Relaxed structures from a DFT study of Zn on Ga's site at the Ga core of the 30° Shockley partial in GaAs (F-43m)

They can include metastable forms and reference structures, such as a clean host or a free molecule. Learned potentials proposed many of the starting structures, and made any amorphous part.

The defect in the perfect supercell (As288Ga287Zn), relaxed in r2SCAN:
576
Lattice="20.8284 -19.6372 0 20.8284 19.6372 0 0 0 16.0337" pbc="T T T"
As 20.827 -17.183 0
Ga 23.14 -16.365 0.001
As 16.2 -13.909 0
As 23.141 -13.91 0
Ga 18.514 -13.091 0
Ga 25.455 -13.091 0
As 11.571 -10.636 0
As 18.514 -10.636 0
As 25.455 -10.637 0.001
Ga 13.885 -9.819 0
Ga 20.829 -9.819 0
As 13.886 -7.363 0
As 20.828 -7.363 0
As 27.767 -7.364 0.004
Ga 9.256 -6.545 0
Ga 16.2 -6.545 0
Ga 23.144 -6.547 0
As 9.257 -4.089 0
As 16.201 -4.09 0
As 23.146 -4.092 -0.001
Ga 4.625 -3.272 0
Ga 11.571 -3.271 0
Ga 18.516 -3.273 0
Ga 25.463 -3.277 -0.002
As 4.627 -0.817 0
As 11.571 -0.816 0
As 18.516 -0.817 -0.001
As 25.461 -0.821 -0.001
As 32.399 -0.816 0.003
As 39.341 -0.821 -0.001
Ga 6.941 0.001 0
Ga 13.885 0.003 0
Ga 20.831 0 0
Ga 27.777 -0.005 -0.002
As 6.942 2.456 0
As 13.886 2.458 -0.001
As 20.83 2.455 -0.001
As 27.773 2.452 -0.001
As 34.715 2.455 0
Ga 9.256 3.277 0.001
Ga 16.2 3.277 -0.001
Ga 23.144 3.273 0
Ga 30.087 3.271 0
Ga 37.028 3.272 0
As 9.258 5.731 -0.001
As 16.199 5.731 -0.002
As 23.143 5.728 -0.001
As 30.086 5.728 0
Ga 18.512 6.55 0
Ga 25.457 6.545 0
Ga 32.4 6.545 0
Ga 11.571 6.56 -0.001
As 18.511 9.003 -0.001
As 25.456 9.001 0
Ga 13.891 9.848 0.012
Ga 20.824 9.82 0
Ga 27.77 9.819 0
As 20.826 12.275 -0.002
As 27.771 12.274 0
Ga 16.174 13.073 0.013
Ga 23.138 13.091 0
As 23.14 15.547 -0.001
Ga 18.5 16.357 -0.002
Ga 20.824 19.635 0
Ga 19.669 -16.366 2.004
As 19.67 -13.91 2.005
As 26.614 -13.908 2.004
Ga 15.043 -13.092 2.005
Ga 21.984 -13.092 2.005
As 15.043 -10.636 2.005
As 21.985 -10.637 2.005
As 28.931 -10.634 2.002
Ga 10.413 -9.819 2.005
Ga 17.357 -9.818 2.005
Ga 24.3 -9.819 2.005
As 10.414 -7.363 2.004
As 17.357 -7.363 2.004
As 24.297 -7.364 2.006
As 31.25 -7.359 1.993
Ga 33.582 -6.566 1.987
Ga 12.728 -6.545 2.004
Ga 19.672 -6.546 2.005
Ga 26.613 -6.55 2.004
As 5.785 -4.09 2.004
As 12.729 -4.089 2.004
As 19.673 -4.091 2.004
As 26.619 -4.093 2.003
As 33.555 -4.1 1.993
Ga 8.098 -3.272 2.005
Ga 15.043 -3.272 2.004
Ga 21.989 -3.274 2.004
Ga 28.939 -3.282 1.995
Ga 35.867 -3.283 1.996
As 1.156 -0.818 2.004
As 8.099 -0.817 2.004
As 15.043 -0.816 2.004
As 21.988 -0.819 2.003
As 28.932 -0.823 2.003
As 35.87 -0.823 2.002
Ga 3.469 0 2.005
Ga 10.413 0.002 2.005
Ga 17.358 0.001 2.004
Ga 24.304 -0.002 2.003
Ga 31.245 -0.001 2.003
Ga 38.182 -0.004 2.003
As 3.471 2.455 2.004
As 10.414 2.457 2.004
As 17.358 2.456 2.003
As 24.302 2.453 2.003
As 31.242 2.457 2.006
As 38.185 2.453 2.004
Ga 5.785 3.275 2.004
Ga 12.728 3.277 2.004
Ga 19.672 3.274 2.004
Ga 26.616 3.27 2.004
Ga 33.557 3.271 2.005
As 12.729 5.731 2.002
As 19.672 5.728 2.003
As 26.615 5.727 2.004
As 33.557 5.728 2.005
Ga 8.1 6.55 2.003
Ga 15.045 6.545 2.008
Ga 21.985 6.547 2.004
Ga 28.928 6.545 2.005
As 15.045 8.994 2.006
As 21.985 9.001 2.003
As 28.928 9.001 2.004
Ga 10.42 9.825 1.997
Ga 17.355 9.82 2.007
Ga 24.298 9.819 2.004
As 17.366 12.274 2.006
As 24.299 12.274 2.003
Ga 19.673 13.09 2.008
Ga 26.612 13.092 2.004
As 19.669 15.546 2.002
Ga 21.981 16.363 2.004
As 20.827 -17.183 4.008
Ga 23.141 -16.364 4.009
As 16.199 -13.91 4.009
As 23.143 -13.909 4.008
Ga 18.513 -13.092 4.009
Ga 25.457 -13.09 4.008
As 11.571 -10.636 4.009
As 18.514 -10.636 4.009
As 25.458 -10.636 4.008
Ga 13.885 -9.819 4.009
Ga 20.828 -9.819 4.009
Ga 27.775 -9.818 4.006
As 13.885 -7.362 4.008
As 20.827 -7.364 4.009
As 27.775 -7.364 4.007
Ga 30.095 -6.552 3.999
Ga 9.256 -6.545 4.008
Ga 16.199 -6.545 4.008
Ga 23.142 -6.547 4.01
As 9.257 -4.09 4.008
As 16.201 -4.089 4.008
As 23.146 -4.091 4.008
As 30.09 -4.094 4.005
As 37.026 -4.094 4.005
Ga 4.626 -3.272 4.009
Ga 11.571 -3.272 4.009
Ga 18.516 -3.273 4.008
Ga 25.462 -3.276 4.007
Ga 32.408 -3.283 3.998
As 4.628 -0.817 4.008
As 11.571 -0.816 4.008
As 18.516 -0.818 4.008
As 25.46 -0.82 4.008
As 32.401 -0.822 4.007
As 39.341 -0.82 4.008
Ga 6.941 0.002 4.009
Ga 13.885 0.002 4.008
Ga 20.831 0 4.008
Ga 27.776 -0.005 4.007
Ga 34.715 -0.006 4.006
As 6.943 2.457 4.008
As 13.886 2.457 4.008
As 20.83 2.454 4.007
As 27.773 2.452 4.008
As 34.714 2.453 4.008
Ga 9.257 3.276 4.009
Ga 16.201 3.272 4.01
Ga 23.144 3.272 4.008
Ga 30.086 3.272 4.009
Ga 37.027 3.27 4.008
As 9.258 5.731 4.008
As 16.203 5.724 4.01
As 23.144 5.727 4.008
As 30.085 5.729 4.009
Ga 18.515 6.546 4.009
Ga 25.457 6.545 4.008
Ga 32.399 6.545 4.009
Ga 11.573 6.551 4.007
As 11.573 9.004 4.006
As 18.516 9 4.009
As 25.457 9.001 4.008
Ga 13.89 9.819 4.008
Ga 20.829 9.819 4.009
Ga 27.77 9.819 4.008
As 13.886 12.273 4.012
As 20.834 12.274 4.01
As 27.771 12.275 4.008
Ga 16.2 13.085 4.007
Ga 23.144 13.092 4.01
As 23.142 15.547 4.008
Ga 18.51 16.36 4.007
Ga 20.825 19.636 4.008
Ga 19.67 -16.366 6.013
As 19.671 -13.91 6.013
As 26.615 -13.908 6.013
Ga 15.042 -13.092 6.013
Ga 21.985 -13.091 6.013
As 15.042 -10.636 6.013
As 21.986 -10.636 6.013
As 28.931 -10.634 6.013
Ga 10.413 -9.818 6.013
Ga 17.356 -9.819 6.013
Ga 24.301 -9.818 6.013
As 10.414 -7.362 6.013
As 17.355 -7.363 6.013
As 24.302 -7.364 6.012
As 31.245 -7.362 6.012
Ga 33.563 -6.551 6.013
Ga 12.727 -6.545 6.013
Ga 19.67 -6.546 6.013
Ga 26.62 -6.549 6.013
As 5.785 -4.09 6.013
As 12.728 -4.089 6.013
As 19.673 -4.09 6.013
As 26.618 -4.093 6.012
As 33.556 -4.093 6.011
Ga 8.098 -3.271 6.013
Ga 15.043 -3.272 6.013
Ga 21.988 -3.274 6.012
Ga 28.936 -3.28 6.012
Ga 35.871 -3.28 6.012
As 1.156 -0.818 6.013
As 8.1 -0.816 6.013
As 15.043 -0.816 6.013
As 21.988 -0.818 6.012
As 28.931 -0.822 6.012
As 35.87 -0.821 6.012
Ga 3.469 0 6.013
Ga 10.413 0.002 6.013
Ga 17.359 -0.001 6.013
Ga 24.303 -0.002 6.012
Ga 31.247 -0.006 6.012
Ga 38.183 -0.004 6.013
As 3.471 2.456 6.013
As 10.414 2.457 6.013
As 17.359 2.453 6.013
As 24.301 2.454 6.012
As 31.243 2.452 6.012
As 38.185 2.453 6.013
Ga 5.785 3.275 6.013
Ga 12.729 3.276 6.013
Ga 19.673 3.272 6.013
Ga 26.616 3.271 6.013
Ga 33.557 3.27 6.013
As 12.729 5.73 6.013
As 19.674 5.727 6.012
As 26.615 5.727 6.013
As 33.556 5.727 6.013
Ga 8.101 6.549 6.013
Ga 15.045 6.546 6.013
Ga 21.987 6.545 6.013
Ga 28.927 6.547 6.013
As 15.044 8.999 6.013
As 21.988 9 6.013
As 28.928 9.002 6.013
Ga 10.419 9.82 6.012
Ga 17.358 9.818 6.013
Ga 24.3 9.819 6.013
As 17.36 12.273 6.012
As 24.303 12.274 6.013
Ga 19.672 13.09 6.013
Ga 26.615 13.092 6.013
As 19.67 15.546 6.012
Ga 21.983 16.363 6.013
As 20.827 -17.183 8.017
Ga 23.141 -16.364 8.017
As 16.199 -13.91 8.017
As 23.143 -13.909 8.017
Ga 18.513 -13.092 8.017
Ga 25.457 -13.09 8.017
As 11.571 -10.635 8.017
As 18.513 -10.636 8.017
As 25.458 -10.636 8.017
Ga 13.885 -9.818 8.017
Ga 20.828 -9.819 8.017
Ga 27.775 -9.818 8.019
As 13.885 -7.362 8.017
As 20.827 -7.364 8.016
As 27.775 -7.363 8.018
Ga 30.095 -6.551 8.025
Ga 9.256 -6.545 8.018
Ga 16.199 -6.545 8.017
Ga 23.142 -6.547 8.015
As 9.257 -4.089 8.017
As 16.2 -4.089 8.017
As 23.145 -4.091 8.016
As 30.089 -4.094 8.018
As 37.026 -4.093 8.019
Ga 4.626 -3.272 8.017
Ga 11.57 -3.271 8.017
Ga 18.515 -3.273 8.017
Ga 25.462 -3.276 8.017
Ga 32.407 -3.282 8.024
As 4.628 -0.817 8.017
As 11.571 -0.816 8.017
As 18.516 -0.818 8.017
As 25.459 -0.82 8.016
As 32.4 -0.822 8.017
As 39.341 -0.82 8.017
Ga 6.941 0.002 8.017
Ga 13.885 0.002 8.017
Ga 20.831 0 8.017
Ga 27.775 -0.005 8.017
Ga 34.714 -0.006 8.018
As 6.943 2.457 8.017
As 13.886 2.457 8.017
As 20.83 2.454 8.017
As 27.773 2.453 8.016
As 34.714 2.453 8.017
Ga 9.257 3.277 8.017
Ga 16.201 3.272 8.017
Ga 23.145 3.272 8.017
Ga 30.086 3.272 8.015
Ga 37.027 3.27 8.017
As 9.258 5.731 8.018
As 16.202 5.725 8.016
As 23.144 5.727 8.017
As 30.085 5.729 8.016
Ga 18.515 6.546 8.017
Ga 25.457 6.545 8.017
Ga 32.399 6.545 8.017
Ga 11.573 6.551 8.018
As 11.573 9.004 8.019
As 18.516 9 8.016
As 25.457 9.001 8.017
Ga 13.89 9.82 8.018
Ga 20.829 9.819 8.017
Ga 27.77 9.819 8.018
As 13.886 12.274 8.013
As 20.833 12.274 8.015
As 27.771 12.275 8.018
Ga 16.2 13.086 8.018
Ga 23.144 13.092 8.016
As 23.142 15.547 8.017
Ga 18.51 16.36 8.018
Ga 20.825 19.636 8.017
Ga 19.669 -16.366 10.021
As 19.67 -13.91 10.021
As 26.615 -13.908 10.021
Ga 15.042 -13.092 10.021
Ga 21.984 -13.092 10.021
As 15.042 -10.635 10.021
As 21.984 -10.637 10.02
As 28.931 -10.633 10.023
Ga 10.413 -9.818 10.021
Ga 17.357 -9.818 10.021
Ga 24.299 -9.819 10.021
As 10.414 -7.362 10.021
As 17.357 -7.363 10.021
As 24.296 -7.364 10.018
As 31.249 -7.358 10.03
Ga 33.581 -6.565 10.039
Ga 12.728 -6.545 10.022
Ga 19.672 -6.546 10.021
Ga 26.612 -6.549 10.021
As 5.785 -4.09 10.021
As 12.728 -4.089 10.021
As 19.673 -4.091 10.021
As 26.618 -4.093 10.02
As 33.555 -4.099 10.029
Ga 8.098 -3.272 10.021
Ga 15.043 -3.272 10.021
Ga 21.989 -3.274 10.021
Ga 28.938 -3.282 10.03
Ga 35.866 -3.283 10.028
As 1.156 -0.818 10.021
As 8.099 -0.816 10.021
As 15.043 -0.816 10.021
As 21.988 -0.819 10.021
As 28.932 -0.822 10.02
As 35.87 -0.822 10.022
Ga 3.469 0 10.021
Ga 10.413 0.002 10.021
Ga 17.358 0.001 10.022
Ga 24.304 -0.002 10.022
Ga 31.245 0 10.021
Ga 38.181 -0.004 10.023
As 3.471 2.456 10.021
As 10.414 2.457 10.021
As 17.358 2.456 10.022
As 24.302 2.454 10.021
As 31.242 2.458 10.019
As 38.184 2.453 10.021
Ga 5.785 3.275 10.021
Ga 12.728 3.277 10.022
Ga 19.672 3.274 10.021
Ga 26.616 3.271 10.021
Ga 33.557 3.272 10.021
As 12.729 5.731 10.023
As 19.672 5.729 10.022
As 26.615 5.727 10.021
As 33.557 5.729 10.021
Ga 15.045 6.546 10.019
Ga 21.985 6.547 10.021
Ga 28.928 6.545 10.021
Ga 8.101 6.55 10.023
As 15.045 8.995 10.02
As 21.985 9.001 10.022
As 28.928 9.002 10.021
Ga 10.42 9.825 10.029
Ga 17.355 9.82 10.02
Ga 24.298 9.819 10.022
As 17.365 12.274 10.018
As 24.3 12.274 10.022
Ga 19.672 13.09 10.018
Ga 26.612 13.092 10.022
As 19.669 15.546 10.023
Ga 21.981 16.364 10.022
As 20.827 -17.183 12.025
Ga 23.14 -16.365 12.025
As 16.2 -13.908 12.025
As 23.141 -13.91 12.025
Ga 18.514 -13.091 12.025
Ga 25.455 -13.091 12.026
As 11.571 -10.636 12.025
As 18.514 -10.636 12.025
As 25.455 -10.637 12.024
Ga 13.885 -9.819 12.026
Ga 20.828 -9.819 12.025
Ga 27.77 -9.818 12.028
As 13.886 -7.362 12.025
As 20.828 -7.363 12.025
As 27.765 -7.364 12.02
Ga 9.256 -6.545 12.026
Ga 16.2 -6.545 12.026
Ga 23.143 -6.547 12.025
As 9.257 -4.089 12.025
As 16.201 -4.09 12.025
As 23.145 -4.092 12.025
As 30.097 -4.1 12.026
As 37.021 -4.099 12.031
Ga 4.625 -3.272 12.026
Ga 11.57 -3.271 12.026
Ga 18.516 -3.273 12.026
Ga 25.463 -3.277 12.026
Ga 32.416 -3.275 12.05
As 4.627 -0.817 12.025
As 11.571 -0.816 12.025
As 18.516 -0.817 12.025
As 25.461 -0.82 12.025
As 32.398 -0.814 12.02
As 39.341 -0.82 12.026
Ga 6.941 0.002 12.025
Ga 13.885 0.003 12.026
Ga 20.831 0 12.025
Ga 27.777 -0.005 12.026
Ga 34.713 -0.003 12.028
As 6.942 2.456 12.025
As 13.886 2.458 12.026
As 20.83 2.455 12.025
As 27.773 2.453 12.025
As 34.715 2.456 12.024
Ga 9.256 3.277 12.025
Ga 16.2 3.277 12.026
Ga 23.144 3.273 12.025
Ga 30.087 3.272 12.025
Ga 37.028 3.272 12.025
As 9.258 5.731 12.026
As 16.199 5.731 12.027
As 23.143 5.728 12.025
As 30.086 5.728 12.025
Ga 18.512 6.55 12.025
Ga 25.457 6.545 12.026
Ga 32.4 6.545 12.025
Ga 11.571 6.56 12.027
As 11.576 9.011 12.033
As 18.511 9.004 12.026
As 25.457 9.001 12.025
Ga 13.891 9.848 12.016
Ga 20.824 9.82 12.025
Ga 27.77 9.819 12.026
As 13.878 12.281 12.041
As 20.826 12.275 12.027
As 27.771 12.275 12.026
Ga 16.174 13.073 12.014
Ga 23.139 13.091 12.026
As 23.141 15.547 12.026
Ga 18.5 16.358 12.027
Ga 20.824 19.635 12.025
Ga 30.089 -6.566 12.052
Ga 19.671 -16.363 14.03
As 19.672 -13.907 14.029
As 26.61 -13.913 14.03
Ga 15.043 -13.092 14.03
Ga 21.985 -13.09 14.03
As 15.043 -10.636 14.03
As 21.985 -10.636 14.029
As 28.925 -10.643 14.03
Ga 10.413 -9.819 14.03
Ga 17.357 -9.819 14.03
Ga 24.3 -9.819 14.03
Ga 31.228 -9.789 14.029
As 10.414 -7.362 14.03
As 17.357 -7.363 14.029
As 24.299 -7.364 14.029
As 31.262 -7.357 14.027
Ga 26.617 -6.551 14.03
Ga 12.728 -6.545 14.03
Ga 19.672 -6.546 14.03
Zn 33.558 -6.549 14.031
As 5.785 -4.09 14.029
As 12.729 -4.089 14.03
As 19.673 -4.091 14.029
As 26.62 -4.094 14.029
As 33.558 -4.109 14.026
Ga 8.098 -3.272 14.03
Ga 15.043 -3.272 14.03
Ga 21.989 -3.274 14.029
Ga 28.941 -3.284 14.029
Ga 35.839 -3.273 14.028
As 1.155 -0.819 14.03
As 8.099 -0.816 14.03
As 15.043 -0.816 14.029
As 21.988 -0.819 14.029
As 28.933 -0.823 14.028
As 35.877 -0.813 14.029
Ga 3.467 -0.001 14.03
Ga 10.413 0.003 14.03
Ga 17.358 0.001 14.03
Ga 24.304 -0.002 14.029
Ga 31.248 -0.004 14.029
Ga 38.184 0.002 14.03
As 3.469 2.453 14.03
As 10.414 2.458 14.03
As 17.358 2.456 14.029
As 24.302 2.454 14.029
As 31.243 2.455 14.029
As 38.188 2.458 14.029
Ga 5.782 3.272 14.03
Ga 12.728 3.28 14.03
Ga 19.672 3.275 14.03
Ga 26.616 3.271 14.03
Ga 33.557 3.271 14.029
As 12.728 5.734 14.029
As 19.671 5.729 14.029
As 26.615 5.727 14.029
As 33.557 5.728 14.029
Ga 8.095 6.545 14.03
Ga 21.984 6.547 14.03
Ga 28.928 6.545 14.03
Ga 15.041 6.56 14.03
As 15.035 9.011 14.03
As 21.984 9.002 14.029
As 28.928 9.001 14.03
Ga 17.347 9.826 14.03
Ga 24.297 9.819 14.03
As 17.345 12.279 14.029
As 24.299 12.274 14.029
Ga 19.656 13.088 14.03
Ga 26.612 13.092 14.03
As 19.667 15.545 14.029
Ga 21.978 16.362 14.03
Ga 27.77 -9.818 16.031
Ga 30.091 -6.567 16.004
As 30.097 -4.101 16.03
As 37.021 -4.099 16.025
Ga 32.417 -3.277 16.005
Ga 34.713 -0.003 16.031
As 11.576 9.011 16.025
As 13.878 12.28 16.017
